Relaxed surfaces of Ge25SnSi14 (P-4)

Miller indices refer to the conventional cell with roughly a = 12.5 Å, c = 5.6 Å. A slab's termination, or an adsorbate's site, needn't be the most stable one. Unless it was free, the lattice is the bulk crystal's, which may come from another functional.

A (311) slab (100 Ge, 56 Si and 4 Sn atoms), relaxed in r2SCAN with the first 80 atoms held:
160
Lattice="13.7262 0 0 -6.8635 19.8123 0 0 0 24.881" pbc="T T F"
Ge 10.311 1.97 10.419
Ge -0.071 3.834 10.375
Ge 6.868 3.97 10.421
Ge 3.579 5.939 10.378
Ge 10.291 5.933 10.439
Ge 6.864 7.906 10.419
Ge -0.074 8.056 10.384
Ge -3.423 9.928 10.432
Ge 3.448 9.893 10.44
Ge -0.013 11.889 10.426
Ge 3.444 13.838 10.404
Ge 6.885 15.82 10.409
Ge -0.012 15.87 10.437
Ge -3.422 17.834 10.44
Ge -0.019 19.807 10.445
Ge 6.855 19.81 10.41
Ge 6.843 11.915 10.46
Ge -3.439 13.88 10.451
Ge 3.415 17.866 10.453
Ge 3.427 1.985 10.589
Si 11.449 0.006 11.234
Ge 8.014 1.98 11.248
Si 11.416 3.945 11.229
Sn 1.143 5.944 11.24
Si 8.009 5.939 11.236
Si -2.327 7.928 11.212
Si 4.606 7.929 11.239
Si 1.166 9.939 11.214
Ge 7.999 9.909 11.233
Si -2.295 11.912 11.223
Si 4.567 11.876 11.242
Ge 1.15 13.876 11.236
Si -2.291 15.855 11.244
Ge 4.575 15.85 11.24
Ge -5.726 17.824 11.245
Si 1.134 17.838 11.233
Si 1.122 1.947 11.266
Si 4.612 3.962 11.27
Si 8.012 13.868 11.253
Si -2.29 19.803 11.269
Ge 11.431 3.96 13.645
Ge -2.359 7.796 13.611
Ge 1.291 9.901 13.614
Ge -2.362 12.019 13.619
Ge 1.156 17.801 13.639
Ge 4.597 19.783 13.645
Ge 4.564 0.02 13.672
Ge 1.154 1.985 13.675
Ge 7.991 2.016 13.688
Ge 4.557 3.958 13.68
Ge 8.023 5.933 13.654
Ge 4.58 7.933 13.657
Ge 8.003 9.895 13.674
Ge 4.576 11.868 13.654
Ge 1.16 13.856 13.675
Ge 8.015 13.89 13.667
Ge -2.301 15.851 13.662
Ge 4.556 15.877 13.695
Ge -5.726 17.842 13.686
Ge 1.139 5.947 13.824
Si 9.112 11.891 14.447
Si -1.122 13.902 14.449
Si 2.285 0.006 14.48
Ge 9.151 0 14.476
Si 5.71 1.988 14.468
Ge 12.576 1.974 14.48
Si 2.286 3.953 14.505
Si 9.161 3.968 14.469
Si -1.166 5.909 14.501
Ge 5.726 5.943 14.483
Si 2.325 7.924 14.506
Si 9.128 7.907 14.465
Sn -1.144 9.907 14.476
Si 5.722 9.902 14.472
Si 2.318 11.892 14.475
Ge 5.711 13.871 14.468
Si 2.28 15.839 14.477
Si -4.583 15.875 14.459
Ge -1.138 17.839 14.471
Si 5.724 17.831 14.488
Ge 5.904 1.997 6.674
Ge 12.587 2.035 6.757
Ge 2.128 4.173 6.763
Ge 2.194 7.894 6.828
Ge 9.11 8.049 6.771
Ge -1.192 9.897 6.797
Ge 5.655 13.991 6.785
Ge 2.25 15.788 6.773
Ge -4.666 15.899 6.758
Ge 9.145 0.039 7.694
Ge 9.149 3.986 7.702
Ge 5.605 5.956 7.693
Ge 5.7 9.907 7.712
Ge 9.192 11.802 7.718
Ge 2.285 12.023 7.719
Ge -1.123 13.878 7.711
Ge 5.778 17.812 7.736
Ge -1.173 17.857 7.673
Ge -4.607 19.77 7.677
Ge -1.075 5.971 7.758
Sn 3.523 2.217 7.855
Si 0.028 3.851 7.949
Si 3.229 5.994 7.923
Ge 10.231 6.135 7.903
Si 0.021 8.088 7.935
Ge 3.294 9.817 7.922
Ge 6.78 12.074 7.939
Ge -3.535 14.01 7.926
Ge 3.36 17.696 7.927
Si 6.787 0.154 7.998
Si 13.624 0.155 7.96
Si 10.467 2.004 7.976
Si 6.784 3.858 7.981
Si 6.982 7.911 7.991
Si -3.339 9.772 7.983
Si -0.085 11.75 7.977
Si 3.5 14.047 7.958
Si 6.923 15.743 7.962
Si 0.14 15.878 7.994
Si -3.543 17.672 8.001
Ge 2.201 0.186 16.928
Ge 5.623 2.108 16.907
Ge 9.077 4.099 16.897
Ge -1.335 5.98 16.937
Ge 9.241 7.892 16.907
Ge 2.331 8.114 16.934
Ge 5.562 9.935 16.926
Ge 2.42 11.872 16.904
Ge 9.229 11.857 16.876
Ge -1.221 13.849 16.883
Ge -4.575 15.809 16.889
Ge 2.446 15.884 16.929
Ge 5.607 17.986 16.939
Ge 12.62 1.9 17.012
Ge 2.351 3.858 16.966
Ge 5.753 5.862 17.014
Ge 5.569 13.895 17.008
Ge -1.156 17.833 17.003
Ge 2.357 19.717 16.988
Si 6.857 0.11 17.134
Si 10.245 2.057 17.135
Si -0.042 7.969 17.146
Si 6.877 7.957 17.111
Si 0.052 11.853 17.102
Si 6.88 11.91 17.106
Si 0.1 15.802 17.126
Si 6.789 15.949 17.103
Si -3.545 17.932 17.122
Si -0.013 4.015 17.162
Si 3.378 5.991 17.178
Ge -1.334 9.938 17.258
Si 10.086 9.893 17.989
Si 3.335 13.87 17.958
Si -6.846 19.779 17.954
Ge 6.893 3.899 18.117
Ge 3.463 1.948 18.169
Ge 10.21 5.937 18.156
Ge 3.405 9.975 18.214
Ge 3.44 17.807 18.184
Sn -3.473 13.848 18.388

A (110) slab (50 Ge, 28 Si and 2 Sn atoms), relaxed in r2SCAN with the first 40 atoms held:
80
Lattice="5.6039 0 0 0 17.7203 0 0 0 31.1356" pbc="T T F"
Si 0.01 7.07 11.549
Ge 1.423 2.654 11.564
Ge 1.398 11.53 11.577
Ge 0 15.948 11.582
Si 2.806 0.885 12.444
Ge 4.206 5.322 12.445
Si 2.803 9.759 12.411
Ge 4.181 14.169 12.461
Ge 1.496 7.916 13.232
Ge 0 3.533 13.343
Si 5.594 12.427 13.325
Ge 1.444 16.83 13.341
Ge 4.16 1.774 14.225
Si 2.801 6.156 14.217
Ge 4.108 10.744 14.172
Si 2.798 15.049 14.231
Ge 0 0 15.115
Ge 1.39 4.431 15.135
Sn 0 8.86 15.115
Ge 1.39 13.289 15.095
Si 2.798 2.671 16
Si 2.801 11.565 16.014
Ge 4.16 15.946 16.006
Ge 4.108 6.977 16.059
Ge 1.444 0.891 16.89
Si 5.594 5.294 16.906
Ge 0 14.187 16.888
Ge 1.496 9.804 16.999
Ge 4.181 3.552 17.77
Si 2.803 7.962 17.82
Ge 4.206 12.399 17.786
Si 2.806 16.836 17.786
Ge 0 1.773 18.649
Ge 1.398 6.19 18.654
Si 0.01 10.65 18.682
Ge 1.423 15.066 18.667
Si 2.795 4.43 19.545
Ge 4.214 8.88 19.544
Si 2.809 13.29 19.545
Ge 4.214 17.7 19.547
Ge 4.795 7.418 6.967
Ge 4.819 16.2 7.028
Ge 1.133 9.357 7.83
Si 1.683 11.788 7.846
Ge 1.11 0.449 7.903
Si 1.728 2.832 7.883
Ge 0.127 5.004 7.964
Si 0.101 13.908 8.073
Si 2.979 7.878 8.775
Si 2.991 16.723 8.79
Ge 3.973 3.449 8.904
Ge 3.937 12.382 8.875
Ge 5.56 10.673 9.733
Si 5.582 1.79 9.759
Ge 1.435 6.163 9.777
Ge 1.455 15.019 9.79
Si 2.8 4.443 10.742
Ge 4.189 8.813 10.669
Ge 4.187 17.718 10.666
Si 2.789 13.298 10.759
Ge 1.425 2.648 20.398
Ge 1.418 11.517 20.382
Si 0.063 15.986 20.424
Ge 0.046 7.129 20.451
Si 2.806 0.919 21.325
Ge 4.244 5.3 21.318
Si 2.758 9.772 21.306
Ge 4.267 14.207 21.291
Si 0.155 3.589 22.211
Ge 0.153 12.441 22.277
Ge 1.301 16.893 22.298
Ge 1.275 8.061 22.366
Ge 4.04 2.066 23.125
Si 3.127 6.584 23.149
Ge 4.076 10.756 23.096
Si 3.073 15.355 23.123
Ge 2.351 4.23 23.349
Ge 2.372 12.992 23.398
Ge 4.962 8.391 24.179
Sn 4.953 17.257 24.32

A (120) slab (50 Ge, 28 Si and 2 Sn atoms), relaxed in r2SCAN with the first 40 atoms held:
80
Lattice="5.6039 0 0 0 28.0183 0 0 0 24.1034" pbc="T T F"
Si 5.594 11.183 9.938
Si 2.801 14.006 9.906
Si 0.01 16.827 9.929
Si 2.806 25.228 9.948
Si 2.801 2.805 10.002
Si 5.594 5.628 9.969
Si 2.795 8.405 9.954
Si 2.806 19.601 9.959
Ge 0 22.415 9.954
Si 0.01 28.003 9.978
Ge 1.39 4.221 11.347
Ge 4.181 6.998 11.349
Ge 1.398 9.808 11.341
Ge 4.108 12.518 11.267
Ge 1.496 15.498 11.265
Ge 4.214 18.205 11.336
Ge 1.423 26.623 11.349
Ge 4.206 1.388 11.353
Ge 1.444 21.013 11.36
Ge 4.16 23.821 11.355
Si 2.798 5.598 12.744
Ge 0 25.214 12.745
Si 2.809 0 12.756
Ge 0 2.805 12.766
Ge 0 8.395 12.758
Si 2.803 11.159 12.758
Sn 0 14.009 12.756
Si 2.803 16.859 12.753
Ge 0 19.623 12.753
Si 2.798 22.42 12.767
Ge 1.423 1.395 14.163
Ge 4.16 4.198 14.156
Ge 1.444 7.005 14.151
Ge 4.214 9.814 14.175
Ge 1.496 12.521 14.247
Ge 4.108 15.5 14.244
Ge 1.398 18.21 14.17
Ge 4.181 21.02 14.162
Ge 1.39 23.797 14.164
Ge 4.206 26.631 14.158
Sn 5.281 2.48 6.756
Ge 5.124 13.48 6.949
Ge 5.127 19.107 6.958
Ge 5.152 24.748 6.955
Ge 4.974 7.639 7.296
Si 2.154 4.949 7.584
Si 3.47 0.609 7.753
Si 3.473 11.838 7.803
Si 3.49 17.462 7.833
Si 3.494 23.069 7.796
Ge 1.419 7.028 8.535
Ge 4.301 9.704 8.51
Ge 1.32 12.626 8.522
Ge 4.28 15.307 8.513
Ge 1.337 18.261 8.523
Ge 4.217 20.902 8.491
Ge 1.361 23.881 8.51
Ge 4.254 26.522 8.542
Ge 1.39 1.398 8.592
Ge 4.203 4.221 8.569
Si 2.797 25.215 15.548
Si 5.48 0.086 15.586
Si 2.832 2.745 15.596
Ge 5.474 5.688 15.625
Si 2.83 8.373 15.572
Si 5.475 11.263 15.635
Si 0.128 16.759 15.621
Si 2.751 19.675 15.572
Si 0.134 22.308 15.589
Si 2.814 13.995 15.657
Ge 2.025 4.871 16.437
Ge 1.988 10.479 16.428
Ge 3.616 17.571 16.409
Ge 3.625 23.097 16.43
Ge 1.99 27.329 16.436
Ge 3.803 1.054 17.15
Ge 3.781 12.252 17.127
Ge 1.852 15.787 17.067
Ge 3.745 6.695 17.192
Ge 1.821 21.362 17.155

A (111) slab (75 Ge, 42 Si and 3 Sn atoms), relaxed in r2SCAN with the first 48 atoms held:
120
Lattice="13.7262 0 0 2.2878 13.5342 0 0 0 28.4766" pbc="T T F"
Sn 3.431 2.9 11.619
Si 10.292 2.898 11.625
Si 4.578 9.67 11.613
Ge 11.438 9.667 11.619
Ge 2.299 8.893 11.835
Ge 0.996 2.077 11.876
Ge 8.01 2.137 11.864
Ge 9.129 8.881 11.891
Si 3.409 13.305 12.542
Si 2.289 6.604 12.567
Si 9.14 6.566 12.563
Ge 10.302 13.333 12.566
Ge 6.87 5.78 12.812
Ge 13.744 5.814 12.804
Ge 7.998 12.561 12.782
Ge 14.853 12.579 12.813
Si 6.885 3.475 13.534
Si 13.689 3.509 13.505
Ge 14.863 10.241 13.508
Si 8.001 10.259 13.51
Ge 11.433 2.695 13.746
Ge 5.726 9.489 13.734
Ge 12.569 9.456 13.788
Ge 4.646 2.691 13.89
Si 4.614 0.358 14.466
Si 11.408 0.385 14.457
Si 12.591 7.144 14.456
Ge 5.725 7.16 14.466
Ge 4.649 13.063 14.586
Ge 3.421 6.387 14.692
Ge 10.31 6.391 14.658
Ge 11.437 13.141 14.72
Si 3.453 4.094 15.434
Ge 10.287 4.068 15.407
Si 4.582 10.804 15.389
Si 11.446 10.832 15.418
Ge 1.148 3.436 15.595
Ge 2.3 10.048 15.645
Ge 9.17 10.073 15.611
Ge 7.99 3.278 15.659
Si 2.29 7.736 16.349
Sn 1.143 0.966 16.355
Si 8.004 0.964 16.361
Ge 9.151 7.734 16.355
Ge 12.434 0.144 16.612
Ge 5.722 0.203 16.601
Ge 6.841 6.948 16.627
Ge 13.737 6.96 16.571
Ge 12.214 11.002 7.347
Ge 4.231 4.215 7.389
Ge 10.236 2.721 7.714
Si 4.404 9.28 7.884
Si 11.308 8.913 8.241
Si 3.356 2.142 8.364
Ge 1.403 0.649 8.518
Ge 8.54 1.1 8.482
Ge 13.753 4.573 8.542
Ge 9.434 7.383 8.454
Ge 2.672 7.801 8.537
Ge 8.042 11.457 8.555
Ge 3.299 11.603 8.644
Si 9.022 4.906 8.697
Si 2.436 5.343 8.745
Si 10.466 12.17 8.759
Ge 6.524 4.553 8.94
Ge 14.469 11.31 8.914
Ge 8.094 9.157 9.634
Si 13.726 2.33 9.665
Si 6.895 2.313 9.764
Si 14.787 9.087 9.773
Ge 11.36 1.629 9.876
Ge 5.683 8.41 9.863
Ge 4.789 1.255 9.964
Ge 12.62 8.137 10.046
Ge 12.678 5.753 10.554
Si 6.985 12.502 10.577
Si 5.751 6.074 10.66
Si 13.741 12.818 10.66
Ge 10.251 5.21 10.883
Ge 3.48 5.414 10.902
Ge 4.585 12.007 10.866
Ge 11.507 12.028 10.914
Si 6.843 4.615 17.267
Si 14.845 11.366 17.267
Si 13.78 4.683 17.379
Ge 8.047 11.402 17.395
Ge 4.586 3.863 17.537
Ge 11.445 3.904 17.522
Ge 5.67 10.662 17.493
Ge 12.575 10.671 17.523
Si 11.396 1.622 18.193
Si 5.698 8.392 18.165
Si 4.652 1.548 18.314
Ge 12.636 8.331 18.303
Ge 9.146 0.8 18.481
Ge 3.452 7.56 18.462
Ge 10.343 7.382 18.567
Ge 2.428 0.589 18.713
Si 10.228 5.045 19.279
Si 4.52 11.755 19.31
Si 11.8 12.087 19.302
Ge 3.876 5.313 19.385
Ge 1.499 4.426 19.513
Ge 7.782 4.56 19.496
Ge 2.086 11.233 19.484
Si 0.889 2.116 19.637
Si 8.88 8.902 19.634
Ge 9.53 11.189 19.6
Si 1.828 8.83 19.678
Ge 7.502 2.09 19.78
Ge 12.401 1.742 20.39
Si 13.41 5.645 20.383
Ge 6.676 8.46 20.369
Si 7.641 12.352 20.381
Ge 5.368 1.278 20.69
Ge 13.51 8.088 20.695
Ge 6.053 5.846 21.017
Ge 11.672 4.216 21.097
Ge 5.928 10.898 21.144
Sn 13.94 12.524 21.15

A (210) slab (50 Ge, 28 Si and 2 Sn atoms), relaxed in r2SCAN with the first 30 atoms held:
80
Lattice="5.6039 0 0 0 28.0183 0 0 0 26.5691" pbc="T T F"
Si 2.798 7.858 11.326
Ge 0 21.85 11.333
Ge 1.444 5.888 11.607
Ge 4.181 19.885 11.605
Si 2.806 3.92 11.896
Si 5.594 17.959 11.873
Ge 4.108 16.095 12.144
Ge 1.423 1.963 12.172
Si 2.809 0 12.444
Sn 0 14.009 12.444
Ge 4.108 11.924 12.744
Ge 1.423 26.056 12.716
Si 5.594 10.059 13.015
Si 2.806 24.099 12.992
Ge 4.181 8.134 13.283
Ge 1.444 22.131 13.281
Ge 0 6.168 13.555
Si 2.798 20.16 13.562
Ge 4.214 4.183 13.84
Ge 1.39 18.217 13.825
Si 0.01 2.231 14.098
Si 2.801 16.291 14.151
Ge 4.206 0.289 14.395
Ge 1.496 14.309 14.529
Si 2.803 12.302 14.725
Ge 0 26.327 14.681
Ge 1.398 10.357 14.956
Ge 4.16 24.379 14.962
Si 2.795 8.405 15.246
Ge 0 22.415 15.246
Ge 4.028 19.616 7.423
Ge 4.698 23.877 7.354
Si 5.275 21.653 8.049
Ge 4.07 15.466 8.057
Ge 5.198 17.649 8.37
Ge 4.034 11.565 8.584
Ge 1.037 25.268 8.677
Ge 3.853 7.529 9.132
Si 5.227 13.616 9.119
Si 2.92 23.706 9.075
Si 1.753 27.507 9.29
Ge 1.608 21.67 9.369
Ge 5.144 9.598 9.542
Si 2.884 19.646 9.606
Ge 4.076 3.485 9.676
Ge 1.437 17.735 9.924
Ge 0.169 1.391 10.049
Ge 5.127 5.635 10.125
Si 2.836 15.784 10.121
Ge 1.609 13.732 10.33
Ge 4 27.673 10.415
Si 2.837 11.698 10.707
Si 5.535 25.817 10.805
Ge 1.401 9.8 11.067
Ge 4.204 23.846 11.092
Ge 1.398 6.445 15.516
Ge 4.167 20.45 15.532
Si 2.751 4.473 15.768
Ge 0.037 18.51 15.869
Ge 1.321 2.516 16.064
Ge 4.244 16.505 16.1
Si 2.84 0.652 16.364
Si 0.028 14.564 16.431
Si 2.338 24.643 16.469
Ge 4.25 12.597 16.655
Ge 0.083 10.64 16.995
Si 2.342 20.684 17.014
Ge 1.292 26.738 16.983
Ge 4.335 8.603 17.18
Sn 4.58 2.513 17.534
Si 0.081 6.607 17.515
Si 2.38 16.714 17.546
Ge 1.158 22.754 17.462
Ge 3.767 5.103 17.907
Si 2.4 12.715 18.125
Ge 1.245 18.797 18.075
Ge 1.229 14.816 18.542
Si 2.453 8.708 18.583
Ge 1.854 6.485 19.24
Ge 1.321 10.811 19.188

A (130) slab (75 Ge, 42 Si and 3 Sn atoms), relaxed in r2SCAN with the first 48 atoms held:
120
Lattice="5.6039 0 0 0 39.6238 0 0 0 25.8069" pbc="T T F"
Si 2.806 9.102 10.739
Ge 4.206 19.006 10.733
Si 2.803 28.878 10.742
Ge 4.181 38.838 10.738
Si 0.01 6.352 11.102
Ge 1.423 16.251 11.122
Ge 0 26.142 11.133
Ge 1.398 36.058 11.142
Si 2.801 3.557 11.478
Ge 4.16 13.477 11.525
Si 2.798 23.371 11.514
Ge 4.108 33.386 11.599
Si 5.594 0.766 11.909
Ge 1.444 10.699 11.926
Ge 0 20.609 11.931
Ge 1.496 30.436 12.023
Ge 4.214 7.915 12.3
Si 2.809 17.831 12.317
Ge 4.214 27.747 12.335
Si 2.795 37.643 12.317
Ge 1.496 5.225 12.612
Ge 0 15.053 12.704
Ge 1.444 24.963 12.709
Si 5.594 34.895 12.726
Ge 4.108 2.276 13.036
Si 2.798 12.29 13.121
Ge 4.16 22.184 13.11
Si 2.801 32.105 13.157
Ge 0 9.52 13.502
Ge 1.423 19.411 13.513
Si 0.01 29.31 13.533
Ge 1.398 39.227 13.493
Si 2.803 6.783 13.893
Ge 4.206 16.655 13.902
Si 2.806 26.559 13.896
Ge 4.181 36.447 13.897
Sn 0 3.962 14.299
Ge 1.39 13.851 14.309
Ge 0 23.774 14.299
Ge 1.39 33.698 14.289
Si 2.803 1.142 14.705
Ge 4.181 11.102 14.7
Si 2.806 20.99 14.702
Ge 4.206 30.893 14.695
Ge 1.398 8.321 15.105
Si 0.01 18.239 15.065
Ge 1.423 28.138 15.084
Ge 0 38.029 15.095
Ge 2.117 23.98 7.12
Ge 3.89 2.092 7.446
Si 3.273 31.96 7.482
Ge 5.103 8.14 7.713
Ge 4.632 14.117 7.806
Ge 1.808 18.25 7.764
Ge 2.403 4.135 7.858
Si 4.747 33.765 7.923
Ge 1.964 38.043 7.914
Si 3.197 12.174 7.967
Ge 3.746 22.195 8.051
Ge 3.897 36.01 8.342
Si 3.192 6.368 8.441
Ge 3.799 16.403 8.428
Si 3.112 26.003 8.429
Si 4.79 27.794 8.371
Ge 1.417 33.105 8.571
Ge 0.161 3.252 8.689
Si 0.27 23.139 8.697
Ge 1.206 13.228 8.759
Ge 3.988 30.022 8.925
Ge 4.176 10.182 9.038
Si 2.888 0.449 9.083
Si 2.813 20.163 9.107
Ge 1.311 7.565 9.481
Si 0.128 17.505 9.495
Ge 1.347 27.325 9.474
Ge 0.106 37.306 9.467
Si 2.805 14.658 9.911
Si 2.774 34.555 9.949
Ge 4.272 4.74 9.976
Ge 4.254 24.521 9.954
Ge 1.405 1.903 10.337
Ge 5.567 11.808 10.34
Ge 1.415 21.766 10.32
Sn 0.008 31.627 10.268
Si 2.77 15.519 15.476
Ge 4.171 25.416 15.506
Si 2.774 35.343 15.494
Ge 4.095 5.696 15.587
Si 5.53 12.714 15.897
Ge 1.493 22.564 15.874
Ge 5.533 32.543 15.905
Ge 1.578 2.692 15.978
Si 2.9 9.838 16.326
Ge 4.169 19.803 16.286
Si 2.898 29.679 16.329
Ge 4.122 39.619 16.345
Si 5.586 7.22 16.765
Ge 1.249 16.968 16.752
Ge 5.602 27.023 16.791
Ge 1.258 36.722 16.834
Ge 3.881 14.072 17.061
Si 3.062 23.999 17.12
Ge 3.932 33.98 17.118
Si 3.057 4.212 17.199
Si 2.031 19.192 17.293
Si 0.294 1.281 17.447
Ge 0.998 10.947 17.433
Si 1.957 39.007 17.373
Ge 0.322 21.101 17.481
Ge 1.04 30.823 17.495
Ge 0.871 5.115 17.78
Si 1.702 13.179 17.832
Ge 0.924 24.916 17.809
Si 1.722 33.097 17.877
Ge 4.619 9.174 18.068
Ge 4.597 29.028 18.102
Ge 0.218 35.021 18.534
Sn 0.146 15.258 18.7
Ge 4.903 3.372 18.754
Ge 4.867 23.209 18.789

A (101) slab (50 Ge, 28 Si and 2 Sn atoms), relaxed in r2SCAN with the first 29 atoms held:
80
Lattice="12.5302 0 0 0 13.7262 0 0 0 24.5505" pbc="T T F"
Si 6.265 3.435 10.746
Sn 6.265 10.295 10.739
Ge 9.411 13.708 10.735
Ge 9.383 6.856 10.755
Si 2.477 9.144 11.242
Si 2.514 2.28 11.259
Ge 5.651 5.716 11.255
Ge 5.601 12.731 11.288
Ge 1.884 4.556 11.724
Si 11.267 1.135 11.762
Ge 11.285 8.001 11.765
Ge 1.875 11.426 11.765
Ge 10.646 3.416 12.234
Si 7.542 0.038 12.256
Si 7.521 6.841 12.295
Ge 10.655 10.305 12.266
Ge 6.879 2.293 12.786
Ge 3.752 5.712 12.788
Si 3.718 12.605 12.777
Ge 6.93 9.08 12.921
Ge 3.147 1.161 13.302
Ge 0 4.576 13.297
Ge 3.119 8.016 13.28
Si 0 11.436 13.29
Ge 8.778 3.439 13.805
Ge 11.905 6.885 13.846
Si 8.813 10.274 13.819
Ge 11.896 13.715 13.79
Ge 8.264 12.579 14.218
Ge 11.008 7.229 7.226
Ge 3.094 3.06 7.499
Si 6.843 11.308 7.541
Ge 3.137 12.727 7.962
Si 4.625 10.92 8.244
Ge 7.341 6.009 8.336
Ge 7.069 13.521 8.253
Ge 9.08 1.218 8.4
Ge 11.767 11.469 8.35
Ge 0.727 2.98 8.513
Ge 3.243 5.243 8.531
Si 11.92 9.042 8.547
Ge 11.761 4.99 8.598
Si 9.015 7.801 8.569
Si 5.099 6.676 9.109
Ge 8.294 10.119 9.06
Si 4.914 0.101 9.196
Ge 8.106 3.579 9.193
Ge 4.259 8.953 9.55
Ge 1.24 12.446 9.579
Ge 4.326 2.393 9.707
Si 1.242 5.759 9.742
Si 10.093 11.387 10.132
Ge 0.624 1.115 10.216
Ge 0.676 8.025 10.223
Si 10.025 4.602 10.252
Si 4.941 9.125 14.317
Si 5.015 2.248 14.382
Ge 8.134 5.779 14.407
Ge 4.329 11.401 14.764
Ge 1.333 0.963 14.892
Ge 4.499 4.627 14.938
Si 1.223 8.063 14.877
Ge 0.661 3.263 15.407
Si 10.05 6.943 15.408
Ge 0.547 10.429 15.413
Si 10.129 13.561 15.369
Si 2.282 4.914 15.843
Si 2.345 11.928 15.945
Ge 6.16 8.054 16.016
Ge 9.255 9.27 15.976
Ge 4.848 0.475 16.122
Ge 9.186 2.157 16.097
Si 11.017 3.733 16.204
Si 6.408 5.659 16.154
Ge 10.841 11.219 16.216
Sn 6.523 12.113 16.159
Ge 1.155 6.671 16.854
Ge 2.472 0.261 17.099
Ge 11.199 5.852 17.238
Si 7.268 9.691 17.363

A (211) slab (75 Ge, 42 Si and 3 Sn atoms), relaxed in r2SCAN with the first 48 atoms held:
120
Lattice="13.7262 0 0 -4.5757 16.1766 0 0 0 25.8054" pbc="T T F"
Ge 9.152 2.087 10.695
Ge 2.214 2.241 10.691
Si 2.325 14.229 10.74
Si 9.128 14.22 10.697
Sn 3.431 0 11.107
Ge 5.736 4.03 11.113
Ge -1.135 4.065 11.112
Si 5.722 16.173 11.102
Si 6.893 1.945 11.504
Si -0.039 1.95 11.476
Ge 2.275 5.988 11.499
Ge 9.131 6.006 11.537
Si 3.454 3.92 11.88
Ge 10.287 3.886 11.893
Ge -1.151 7.934 11.921
Ge 5.732 7.902 11.867
Si 6.855 5.812 12.295
Si -0.007 5.851 12.284
Ge 9.172 9.843 12.268
Ge 2.276 9.886 12.306
Ge 3.438 7.773 12.689
Si 10.3 7.762 12.704
Ge -1.134 11.811 12.701
Ge 5.703 11.838 12.72
Si -0.003 9.71 13.094
Ge 6.863 9.706 13.089
Ge 2.269 13.743 13.101
Ge 9.143 13.752 13.067
Ge 10.288 11.639 13.488
Si 3.422 11.656 13.479
Ge 5.735 15.683 13.471
Ge -1.148 15.663 13.64
Ge -0.071 1.341 13.8
Ge 6.868 1.466 13.873
Si -0.002 13.573 13.908
Si 6.873 13.595 13.876
Ge 3.579 3.403 14.224
Ge 10.291 3.385 14.282
Si -3.453 15.491 14.295
Ge 3.438 15.527 14.285
Si 4.612 1.287 14.703
Si 11.416 1.279 14.659
Ge 6.864 5.322 14.657
Ge -0.074 5.476 14.653
Sn 1.143 3.236 15.07
Si 8.009 3.232 15.065
Ge 3.448 7.265 15.076
Ge 10.303 7.301 15.074
Ge 1.51 0.579 6.822
Ge 8.465 0.627 6.773
Sn 0.584 14.036 7.105
Si 7.277 14.146 7.34
Ge 12.908 0.173 7.772
Si 6.225 0.263 7.804
Ge 11.628 6.551 7.862
Ge 4.676 6.672 7.923
Si -1.654 15.136 7.908
Si 5.272 15.147 7.93
Ge 4.907 2.25 8.034
Ge 11.752 2.308 8.096
Si 2.48 2.285 8.243
Si 9.341 2.314 8.281
Ge 1.389 4.44 8.415
Ge 8.207 4.452 8.395
Si -1.007 4.444 8.727
Ge 5.776 4.476 8.654
Ge 4.583 10.497 8.817
Ge -2.241 10.559 8.825
Si 2.543 6.451 9.118
Ge 9.408 6.478 9.066
Ge 1.179 8.471 9.202
Ge 7.999 8.53 9.195
Ge -1.237 8.326 9.43
Ge 7.895 12.637 9.382
Si 5.612 8.357 9.464
Ge 1.088 12.56 9.473
Si 2.377 10.446 9.843
Si 9.239 10.511 9.798
Ge -2.376 14.138 9.887
Ge 4.578 14.302 10.015
Ge 5.891 0.212 10.242
Ge 12.587 0.195 10.315
Si -1.151 12.132 10.318
Ge 5.681 12.143 10.299
Si 4.603 5.179 15.434
Si 11.395 5.209 15.387
Ge 0.023 9.305 15.492
Ge 6.866 9.17 15.556
Si 1.136 7.198 15.824
Ge 3.357 11.182 15.912
Ge 8.062 7.052 15.978
Ge 10.375 11.022 16.012
Si 8.001 11.155 16.229
Si 4.566 9.084 16.292
Ge 0.11 13.053 16.319
Ge 6.858 13.236 16.295
Si -2.197 8.874 16.377
Si -2.267 13.092 16.563
Ge -3.467 15.14 16.707
Ge 3.551 14.956 16.756
Si 1.177 15.135 16.932
Ge 11.581 0.795 17.055
Ge 4.602 1.04 17.143
Ge 1.16 10.889 17.054
Si 9.208 0.858 17.277
Ge 4.646 12.768 17.379
Ge 7.947 2.853 17.469
Si 12.726 2.866 17.571
Ge 1.3 2.506 17.785
Ge 4.642 4.759 17.822
Ge 11.65 5.027 17.787
Si 2.278 4.666 17.93
Ge 3.955 7.294 17.878
Ge 8.061 14.812 17.866
Si 9.313 4.759 17.999
Si 2.456 0.437 18.117
Ge 1.448 6.868 18.236
Ge 8.751 6.98 18.401
Ge 11.305 7.614 18.566
Ge 5.798 2.67 18.735
